Relaxed surfaces of Sc11Nb3O24 (P1)

Miller indices refer to the conventional cell with roughly a = 7.9 Å, b = 7.9 Å, c = 7.9 Å, alpha = 71.5°, beta = 72.1°, gamma = 72.3°. A slab's termination, or an adsorbate's site, needn't be the most stable one. Unless it was free, the lattice is the bulk crystal's, which may come from another functional.

A (-112) slab (9 Nb, 72 O and 33 Sc atoms), relaxed in r2SCAN with the first 38 atoms held:
114
Lattice="12.1287 0 0 -3.1878 12.313 0 0 0 22.6566" pbc="T T F"
O 8.59 2.281 9.019
O 5.94 3.65 8.97
O -0.161 3.68 8.981
O 2.413 2.122 9.105
O 8.735 5.249 9.146
O 2.682 5.198 9.214
O 0.147 0.091 9.304
O 6.065 0.115 9.319
O 2.862 9.422 9.44
O 8.908 9.386 9.409
O 5.35 10.827 9.646
Sc 5.024 1.948 9.747
Sc 10.992 1.938 9.665
O -0.759 10.951 9.711
Sc 4.718 5.227 9.776
Sc 1.453 10.96 9.845
Sc -1.331 5.244 9.852
Nb 4.708 8.992 9.883
Sc 7.47 10.886 9.867
Sc 1.939 7.077 10.038
Nb -1.366 8.991 9.965
Nb 1.841 0.528 10.134
Sc 7.939 0.498 10.068
Sc 7.94 7.138 10.128
Sc 1.567 3.838 10.193
Sc 7.62 3.802 10.194
O 4.076 7.183 10.262
O 10.098 7.204 10.329
O 0.52 8.645 10.486
O 6.571 8.692 10.523
O 9.979 0.484 10.633
O 6.541 5.64 10.632
O 0.474 5.664 10.643
O 3.822 0.548 10.684
O 0.651 2.026 10.945
O 6.738 2.093 10.946
O 4.114 3.509 10.931
O 10.141 3.481 10.891
O 0.692 8.923 6.05
O 6.681 8.977 6.11
O 9.46 7.244 6.247
O 3.665 7.363 6.207
O 0.846 5.429 6.332
O 7.125 2.472 6.447
O 7.092 5.345 6.368
O 3.572 3.703 6.478
O -2.421 10.518 6.485
O 3.651 10.575 6.474
O 1.029 2.557 6.628
O 9.566 3.889 6.65
Sc 5.69 7.242 6.743
O 2.319 0.251 6.913
Sc -0.07 7.199 6.9
Sc -0.414 10.343 6.949
Sc 5.631 3.825 6.999
Sc -0.424 4.03 7.003
Sc 2.796 5.778 7.089
Sc 2.524 8.996 7.06
Sc 8.444 9.058 7.145
Sc 5.578 10.419 7.078
Nb 2.725 2.081 7.162
Nb 8.794 2.084 7.18
Nb 8.749 5.83 7.186
Sc 8.959 12.228 7.227
O 8.275 0.236 7.271
Sc 2.857 12.27 7.302
O 10.741 1.55 7.466
O 4.714 1.651 7.599
O 7.466 10.945 7.747
O 4.869 5.643 7.785
O 1.362 10.929 7.752
O -1.269 5.786 7.882
O 1.638 7.32 8.028
O 5.045 8.666 8.042
O 7.622 7.282 8.062
O -0.944 8.718 8.094
O 4.199 9.297 11.828
O 1.711 0.056 11.93
O -1.562 9.361 11.897
O 7.932 10.73 11.878
O 7.828 0.041 12.03
O 1.782 10.714 11.952
O 2.067 7.142 12.216
O 8.009 7.117 12.234
O 1.848 4.163 12.345
O 7.95 4.185 12.397
Sc 6.553 5.742 12.642
Sc 0.487 9.193 12.614
Nb 9.89 3.642 12.742
Sc 0.459 5.758 12.676
Nb 3.813 3.675 12.774
O 10.388 5.52 12.766
Sc 7.022 9.104 12.832
Sc 6.732 12.245 12.76
Sc 7.01 1.801 12.94
O 4.217 5.568 12.937
Sc 9.884 7.633 12.876
Nb 3.808 7.741 12.878
Sc 0.728 12.284 12.87
Sc 0.889 1.846 12.989
Sc 3.734 10.911 13.101
Sc -2.441 10.847 13.159
O 5.693 7.529 13.35
O 2.991 1.994 13.375
O 9.089 1.982 13.371
O -0.519 3.296 13.415
O 5.537 3.285 13.37
O -0.262 7.506 13.42
O 5.805 0.317 13.643
O 11.862 0.338 13.599
O 5.833 10.656 13.588
O -0.311 10.792 13.673
O 8.825 9.109 13.836
O 3.153 8.874 14.107

A (-112) slab (9 Nb, 72 O and 33 Sc atoms), relaxed in r2SCAN with the first 38 atoms held:
114
Lattice="12.1287 0 0 -3.1878 12.313 0 0 0 22.6566" pbc="T T F"
O 0.692 8.923 6.05
O 6.681 8.977 6.11
O 9.46 7.244 6.247
O 3.665 7.363 6.207
O 0.846 5.429 6.332
O 7.125 2.472 6.447
O 7.092 5.345 6.368
O 3.572 3.703 6.478
O -2.421 10.518 6.485
O 3.651 10.575 6.474
O 1.029 2.557 6.628
O 9.566 3.889 6.65
Sc 5.69 7.242 6.743
O 2.319 0.251 6.913
Sc -0.07 7.199 6.9
Sc -0.414 10.343 6.949
Sc 5.631 3.825 6.999
Sc -0.424 4.03 7.003
Sc 2.796 5.778 7.089
Sc 2.524 8.996 7.06
Sc 8.444 9.058 7.145
Sc 5.578 10.419 7.078
Nb 2.725 2.081 7.162
Nb 8.794 2.084 7.18
Nb 8.749 5.83 7.186
Sc 8.959 12.228 7.227
O 8.275 0.236 7.271
Sc 2.857 12.27 7.302
O 10.741 1.55 7.466
O 4.714 1.651 7.599
O 7.466 10.945 7.747
O 4.869 5.643 7.785
O 1.362 10.929 7.752
O -1.269 5.786 7.882
O 1.638 7.32 8.028
O 5.045 8.666 8.042
O 7.622 7.282 8.062
O -0.944 8.718 8.094
O 8.583 2.351 9.009
O -0.161 3.702 8.997
O 5.941 3.661 8.982
O 2.474 2.175 9.081
O 0.272 0.161 9.201
O 2.639 5.237 9.233
O 8.684 5.273 9.198
O 6.15 0.067 9.295
O 2.844 9.334 9.366
O 8.9 9.366 9.381
O 5.341 10.847 9.503
Sc 11.115 1.87 9.587
O -0.767 10.979 9.605
Sc 5.088 1.882 9.658
Sc 4.651 5.26 9.714
Sc 10.726 5.265 9.8
Nb -1.405 8.993 9.93
Nb 4.713 9.039 9.877
Sc 1.479 10.825 9.875
Sc 7.454 10.807 9.913
Sc 1.93 7.217 10.044
Sc 8.006 0.499 10.115
Sc 7.901 7.194 10.148
Nb 1.957 0.486 10.212
Sc 1.523 3.929 10.264
Sc 7.582 3.878 10.271
O 4.069 7.195 10.466
O 10.072 7.227 10.467
O 0.509 8.757 10.471
O 6.566 8.761 10.539
O 10.059 0.472 10.585
O 3.895 0.541 10.67
O 6.433 5.645 10.7
O 0.385 5.714 10.693
O 10.11 3.432 10.845
O 0.697 2.043 10.928
O 6.744 2.098 10.932
O 4.032 3.476 10.861
O 4.213 9.397 11.776
O -1.564 9.418 11.866
O 7.94 10.718 11.898
O 1.757 0.029 11.977
O 7.875 0.042 12.039
O 1.789 10.718 11.96
O 7.954 7.14 12.238
O 2.002 7.21 12.217
O 1.841 4.213 12.381
O 7.945 4.198 12.394
Sc 0.48 9.203 12.644
Nb 9.89 3.641 12.686
Nb 3.802 3.688 12.697
Sc 6.47 5.72 12.681
Sc 0.406 5.776 12.698
O 10.353 5.521 12.776
Sc 9.862 7.628 12.81
Nb 3.802 7.75 12.772
Sc 6.759 12.265 12.767
Sc 7.017 1.844 12.916
O 4.19 5.597 12.889
Sc 7.027 9.111 12.896
Sc 0.762 12.291 12.891
Sc 0.892 1.879 12.971
Sc 3.765 10.917 13.134
Sc -2.421 10.842 13.193
O 3.014 2.006 13.327
O 9.098 1.989 13.35
O 5.556 3.38 13.307
O 5.654 7.556 13.34
O -0.511 3.319 13.374
O -0.314 7.532 13.42
O 5.829 0.346 13.636
O 11.879 0.351 13.588
O 5.855 10.679 13.627
O -0.283 10.795 13.71
O 8.839 9.108 13.846
O 3.165 8.913 14.007

A (-112) slab with H added as an adsorbate (1 H, 9 Nb, 72 O and 33 Sc atoms, net moment 1 μB), relaxed in r2SCAN with the first 38 atoms held:
115
Lattice="12.1287 0 0 -3.1878 12.313 0 0 0 22.6566" pbc="T T F"
O 3.153 8.874 6.05
O 8.825 9.109 6.321
O 5.805 0.317 6.514
O -0.311 10.792 6.484
O 11.862 0.338 6.558
O 5.833 10.656 6.568
O -0.519 3.296 6.742
O -0.262 7.506 6.737
O 2.991 1.994 6.782
O 9.089 1.982 6.785
O 5.537 3.285 6.787
O 5.693 7.529 6.807
Sc -2.441 10.847 6.998
Sc 3.734 10.911 7.055
Sc 0.889 1.846 7.167
Sc 7.01 1.801 7.217
O 4.217 5.568 7.22
Sc 9.884 7.633 7.281
Nb 3.808 7.741 7.279
Sc 7.022 9.104 7.325
Sc 0.728 12.284 7.286
Nb 9.89 3.642 7.415
Nb 3.813 3.675 7.382
O 10.388 5.52 7.39
Sc 6.732 12.245 7.396
Sc 6.553 5.742 7.514
Sc 0.459 5.758 7.48
Sc 0.487 9.193 7.542
O 1.848 4.163 7.811
O 7.95 4.185 7.76
O 2.067 7.142 7.94
O 8.009 7.117 7.922
O 7.828 0.041 8.127
O 1.711 0.056 8.227
O 1.782 10.714 8.204
O 4.199 9.297 8.329
O -1.562 9.361 8.259
O 7.932 10.73 8.279
O 0.64 2.072 9.226
O 6.743 2.087 9.219
O 4.062 3.468 9.24
O 10.116 3.437 9.262
O 3.937 0.503 9.475
O 6.433 5.639 9.473
O 0.405 5.703 9.48
O 6.554 8.771 9.519
O 10.047 0.447 9.586
O 10.077 7.201 9.701
O 0.557 8.748 9.693
O 4.082 7.135 9.777
Sc 1.523 3.893 9.877
Sc 7.586 3.878 9.859
Nb 1.952 0.486 9.983
Sc 8.001 0.484 10.05
Sc 7.962 7.239 10.021
Sc 1.921 7.168 10.125
Nb -1.354 9.001 10.232
Sc 7.444 10.768 10.242
Sc 10.703 5.29 10.339
Nb 4.709 8.93 10.265
Sc 1.482 10.82 10.275
Sc 4.647 5.201 10.435
Sc 5.088 1.858 10.467
Sc 11.122 1.881 10.519
O -0.772 10.947 10.609
O 8.837 9.295 10.736
O 5.346 10.815 10.699
O 2.895 9.318 10.803
O 6.152 0.044 10.869
O 2.618 5.217 10.951
O 8.661 5.271 10.956
O 0.286 0.287 11.095
O 2.525 2.188 11.107
O 8.609 2.36 11.101
O 5.938 3.638 11.175
O -0.184 3.693 11.175
O 5.261 8.604 12.043
O 1.538 7.339 12.142
O 7.631 7.308 12.106
O -1.165 8.72 12.158
O -1.323 5.813 12.273
O 4.816 5.605 12.389
O 1.386 10.86 12.399
O 7.534 10.915 12.406
O 4.784 1.63 12.614
O 8.245 0.26 12.841
O 10.691 1.574 12.84
Nb 8.785 2.132 12.927
Sc 8.665 9.086 12.878
Sc 5.571 10.537 12.871
Sc 2.87 12.235 12.854
Sc 0.053 0.021 13.04
Nb 2.732 2.072 13.002
Sc 2.724 5.762 13.047
Nb 8.724 5.839 12.966
Sc 5.621 3.737 13.145
Sc -0.441 3.982 13.138
Sc 2.444 8.996 13.141
Sc -0.435 10.404 13.198
Sc -0.151 7.192 13.301
O 2.408 0.243 13.368
Sc 5.669 7.126 13.355
O 0.989 2.476 13.526
O 9.53 3.942 13.472
O 3.705 10.512 13.633
O 3.551 3.696 13.682
O 7.151 2.5 13.758
O 0.796 5.418 13.83
O 7.046 5.376 13.778
O -2.415 10.56 13.754
O 9.445 7.224 13.947
O 3.653 7.371 13.883
O 0.623 8.937 14.121
O 6.719 8.973 14.158
H 6.876 9.111 15.097

A (-112) slab with H added as an adsorbate (1 H, 9 Nb, 72 O and 33 Sc atoms, net moment 1 μB), relaxed in r2SCAN with the first 38 atoms held:
115
Lattice="12.1287 0 0 -3.1878 12.313 0 0 0 22.6566" pbc="T T F"
O 3.153 8.874 6.05
O 8.825 9.109 6.321
O 5.805 0.317 6.514
O -0.311 10.792 6.484
O 11.862 0.338 6.558
O 5.833 10.656 6.568
O -0.519 3.296 6.742
O -0.262 7.506 6.737
O 2.991 1.994 6.782
O 9.089 1.982 6.785
O 5.537 3.285 6.787
O 5.693 7.529 6.807
Sc -2.441 10.847 6.998
Sc 3.734 10.911 7.055
Sc 0.889 1.846 7.167
Sc 7.01 1.801 7.217
O 4.217 5.568 7.22
Sc 9.884 7.633 7.281
Nb 3.808 7.741 7.279
Sc 7.022 9.104 7.325
Sc 0.728 12.284 7.286
Nb 9.89 3.642 7.415
Nb 3.813 3.675 7.382
O 10.388 5.52 7.39
Sc 6.732 12.245 7.396
Sc 6.553 5.742 7.514
Sc 0.459 5.758 7.48
Sc 0.487 9.193 7.542
O 1.848 4.163 7.811
O 7.95 4.185 7.76
O 2.067 7.142 7.94
O 8.009 7.117 7.922
O 7.828 0.041 8.127
O 1.711 0.056 8.227
O 1.782 10.714 8.204
O 4.199 9.297 8.329
O -1.562 9.361 8.259
O 7.932 10.73 8.279
O 0.615 2.084 9.21
O 6.752 2.1 9.22
O 4.067 3.478 9.241
O 10.101 3.445 9.27
O 3.97 0.499 9.496
O 6.455 5.648 9.478
O 0.417 5.7 9.483
O 10.039 0.457 9.573
O 6.556 8.755 9.582
O 10.091 7.211 9.711
O 0.525 8.702 9.668
O 4.074 7.148 9.756
Sc 1.54 3.868 9.863
Sc 7.602 3.877 9.861
Nb 1.942 0.485 9.983
Sc 8.009 0.483 10.04
Sc 7.962 7.226 10.015
Sc 1.936 7.171 10.102
Nb -1.37 9 10.231
Sc 10.734 5.276 10.347
Nb 4.709 8.966 10.275
Sc 7.479 10.829 10.273
Sc 1.488 10.886 10.259
Sc 5.095 1.878 10.471
Sc 11.125 1.883 10.522
Sc 4.659 5.243 10.453
O 2.857 9.369 10.746
O 5.364 10.808 10.725
O -0.705 10.91 10.65
O 8.894 9.345 10.751
O 6.192 0.088 10.906
O 2.636 5.186 10.956
O 8.69 5.272 10.96
O 0.224 0.236 11.053
O 2.489 2.203 11.114
O 8.6 2.336 11.12
O -0.17 3.692 11.174
O 5.939 3.672 11.182
O 7.609 7.305 12.077
O 4.977 8.543 12.1
O -0.988 8.62 12.059
O 1.687 7.323 12.152
O -1.284 5.799 12.286
O 4.811 5.699 12.41
O 1.432 10.9 12.398
O 7.511 10.95 12.416
O 4.777 1.638 12.622
O 10.74 1.638 12.805
Nb 8.795 2.102 12.945
Sc 2.919 12.291 12.89
O 8.311 0.254 12.96
Nb 2.736 2.065 12.988
Sc 2.744 5.667 13.011
Nb 8.787 5.801 12.959
Sc 2.448 9.128 12.983
Sc 8.477 9.1 13.017
Sc 5.594 10.423 12.988
Sc -3.132 12.301 13.004
Sc 5.631 3.791 13.144
Sc -0.429 3.939 13.14
Sc -0.437 10.39 13.089
O 2.376 0.226 13.259
Sc -0.036 7.186 13.265
Sc 5.913 7.193 13.34
O 9.548 3.947 13.507
O 1.027 2.495 13.586
O 3.563 3.727 13.649
O 7.14 2.51 13.728
O -2.386 10.515 13.679
O 3.692 10.543 13.674
O 0.853 5.391 13.803
O 7.083 5.373 13.757
O 9.418 7.224 13.919
O 0.676 8.951 14.046
O 6.686 8.968 14.002
O 3.65 7.313 14.163
H 3.444 7.425 15.096

A (-112) slab with H added as an adsorbate (1 H, 9 Nb, 72 O and 33 Sc atoms, net moment 1 μB), relaxed in r2SCAN with the first 38 atoms held:
115
Lattice="12.1287 0 0 -3.1878 12.313 0 0 0 22.6566" pbc="T T F"
O 0.692 8.923 6.05
O 6.681 8.977 6.11
O 9.46 7.244 6.247
O 3.665 7.363 6.207
O 0.846 5.429 6.332
O 7.125 2.472 6.447
O 7.092 5.345 6.368
O 3.572 3.703 6.478
O -2.421 10.518 6.485
O 3.651 10.575 6.474
O 1.029 2.557 6.628
O 9.566 3.889 6.65
Sc 5.69 7.242 6.743
O 2.319 0.251 6.913
Sc -0.07 7.199 6.9
Sc -0.414 10.343 6.949
Sc 5.631 3.825 6.999
Sc -0.424 4.03 7.003
Sc 2.796 5.778 7.089
Sc 2.524 8.996 7.06
Sc 8.444 9.058 7.145
Sc 5.578 10.419 7.078
Nb 2.725 2.081 7.162
Nb 8.794 2.084 7.18
Nb 8.749 5.83 7.186
Sc 8.959 12.228 7.227
O 8.275 0.236 7.271
Sc 2.857 12.27 7.302
O 10.741 1.55 7.466
O 4.714 1.651 7.599
O 7.466 10.945 7.747
O 4.869 5.643 7.785
O 1.362 10.929 7.752
O -1.269 5.786 7.882
O 1.638 7.32 8.028
O 5.045 8.666 8.042
O 7.622 7.282 8.062
O -0.944 8.718 8.094
O 8.585 2.341 9.014
O -0.16 3.719 8.992
O 5.943 3.654 8.99
O 2.468 2.197 9.068
O 0.172 0.154 9.214
O 2.647 5.251 9.249
O 8.683 5.274 9.195
O 6.165 0.059 9.293
O 2.863 9.347 9.407
O 8.885 9.35 9.391
O 5.381 10.853 9.517
Sc 11.106 1.898 9.582
O -0.736 10.941 9.605
Sc 5.075 1.864 9.67
Sc 4.659 5.259 9.717
Sc 10.73 5.297 9.804
Nb -1.376 9.054 9.916
Nb 4.731 9.053 9.881
Sc 1.464 10.852 9.867
Sc 7.509 10.874 9.879
Sc 8 0.487 10.147
Sc 1.929 7.207 10.057
Sc 7.938 7.189 10.121
Nb 1.929 0.509 10.204
Sc 1.521 3.91 10.261
Sc 7.588 3.872 10.267
O 4.069 7.215 10.513
O 10.069 7.233 10.486
O 0.518 8.723 10.504
O 6.574 8.707 10.546
O 10.041 0.523 10.64
O 3.955 0.506 10.702
O 6.434 5.623 10.71
O 0.395 5.703 10.716
O 10.091 3.471 10.846
O 0.612 2.104 10.948
O 4.04 3.473 10.868
O 6.764 2.077 10.951
O 4.334 9.424 11.822
O -1.573 9.423 11.871
O 7.848 10.723 11.906
O 1.713 0.047 11.994
O 1.797 10.692 11.983
O 4.701 12.279 12.089
O 7.946 7.127 12.239
O 2.02 7.195 12.246
O 1.849 4.198 12.409
O 7.941 4.19 12.414
Sc 9.988 0.041 12.725
Nb 3.801 3.684 12.697
Nb 9.889 3.658 12.687
Sc 6.449 5.679 12.689
Sc 0.415 5.764 12.713
Sc 0.454 9.192 12.65
Sc 3.87 0.013 12.846
O 10.347 5.528 12.796
Sc 9.873 7.614 12.772
Nb 3.819 7.754 12.756
Sc 7.056 8.99 12.765
Sc 0.902 1.904 12.936
Sc 7.007 1.854 12.924
O 4.196 5.6 12.879
Sc 3.55 10.923 13.072
Sc -2.438 10.848 13.172
O 3.027 2.007 13.348
O 9.098 1.982 13.339
O 5.569 3.409 13.319
O -0.521 3.332 13.391
O -0.315 7.525 13.428
O 5.659 7.541 13.381
O 5.766 0.374 13.605
O 11.834 0.367 13.581
O -0.315 10.799 13.7
O 8.805 9.095 13.8
O 5.893 10.692 13.862
O 3.152 8.941 13.978
H 6.058 10.603 14.806

A (-112) slab (9 Nb, 72 O and 33 Sc atoms), relaxed in r2SCAN with the first 38 atoms held:
114
Lattice="12.1287 0 0 -3.1878 12.313 0 0 0 22.6566" pbc="T T F"
O 3.153 8.874 6.05
O 8.825 9.109 6.321
O 5.805 0.317 6.514
O -0.311 10.792 6.484
O 11.862 0.338 6.558
O 5.833 10.656 6.568
O -0.519 3.296 6.742
O -0.262 7.506 6.737
O 2.991 1.994 6.782
O 9.089 1.982 6.785
O 5.537 3.285 6.787
O 5.693 7.529 6.807
Sc -2.441 10.847 6.998
Sc 3.734 10.911 7.055
Sc 0.889 1.846 7.167
Sc 7.01 1.801 7.217
O 4.217 5.568 7.22
Sc 9.884 7.633 7.281
Nb 3.808 7.741 7.279
Sc 7.022 9.104 7.325
Sc 0.728 12.284 7.286
Nb 9.89 3.642 7.415
Nb 3.813 3.675 7.382
O 10.388 5.52 7.39
Sc 6.732 12.245 7.396
Sc 6.553 5.742 7.514
Sc 0.459 5.758 7.48
Sc 0.487 9.193 7.542
O 1.848 4.163 7.811
O 7.95 4.185 7.76
O 2.067 7.142 7.94
O 8.009 7.117 7.922
O 7.828 0.041 8.127
O 1.711 0.056 8.227
O 1.782 10.714 8.204
O 4.199 9.297 8.329
O -1.562 9.361 8.259
O 7.932 10.73 8.279
O 0.701 2.043 9.249
O 6.729 2.084 9.216
O 4.058 3.473 9.238
O 10.13 3.414 9.259
O 3.898 0.521 9.483
O 6.445 5.649 9.478
O 0.406 5.709 9.48
O 10.054 0.443 9.594
O 6.573 8.771 9.555
O 4.083 7.139 9.747
O 10.088 7.21 9.72
O 0.52 8.759 9.684
Sc 1.542 3.916 9.881
Sc 7.58 3.867 9.866
Nb 1.968 0.486 9.98
Sc 7.996 0.474 10.049
Sc 7.924 7.196 10.023
Sc 1.938 7.201 10.133
Nb -1.412 8.965 10.238
Sc 7.425 10.769 10.249
Sc 10.723 5.256 10.348
Nb 4.699 8.955 10.269
Sc 1.477 10.789 10.282
Sc 5.089 1.869 10.494
Sc 11.13 1.867 10.549
Sc 4.651 5.235 10.465
O -0.766 10.976 10.58
O 8.904 9.376 10.741
O 5.333 10.81 10.7
O 2.86 9.304 10.752
O 6.146 0.036 10.862
O 8.675 5.257 10.941
O 2.633 5.215 10.955
O 0.335 0.245 11.067
O 2.557 2.151 11.092
O 8.579 2.337 11.1
O 5.934 3.649 11.175
O -0.165 3.691 11.154
O 5.12 8.551 12.04
O 7.662 7.317 12.076
O -0.971 8.682 12.064
O 1.596 7.325 12.157
O -1.302 5.804 12.263
O 4.839 5.642 12.409
O 1.384 10.84 12.393
O 7.514 10.961 12.393
O 4.805 1.617 12.611
O 10.735 1.599 12.739
O 8.268 0.26 12.918
Nb 8.781 2.112 12.928
Sc 2.874 12.205 12.851
Nb 2.757 2.05 13.01
Nb 8.74 5.84 12.963
Sc 5.591 10.438 12.977
Sc -3.137 12.286 13.022
Sc -0.431 3.963 13.131
Sc 2.763 5.754 13.076
Sc 8.436 9.081 13.067
Sc 5.639 3.794 13.153
Sc 2.466 8.963 13.189
Sc -0.416 10.367 13.216
Sc -0.111 7.166 13.297
O 2.441 0.232 13.393
O 1.019 2.473 13.503
O 9.557 3.935 13.465
Sc 5.68 7.226 13.458
O 3.691 10.505 13.644
O 7.169 2.554 13.741
O 3.575 3.686 13.678
O -2.406 10.525 13.698
O 0.814 5.394 13.82
O 7.076 5.394 13.781
O 9.457 7.231 13.934
O 3.645 7.357 13.962
O 6.661 8.989 14.026
O 0.637 8.909 14.147
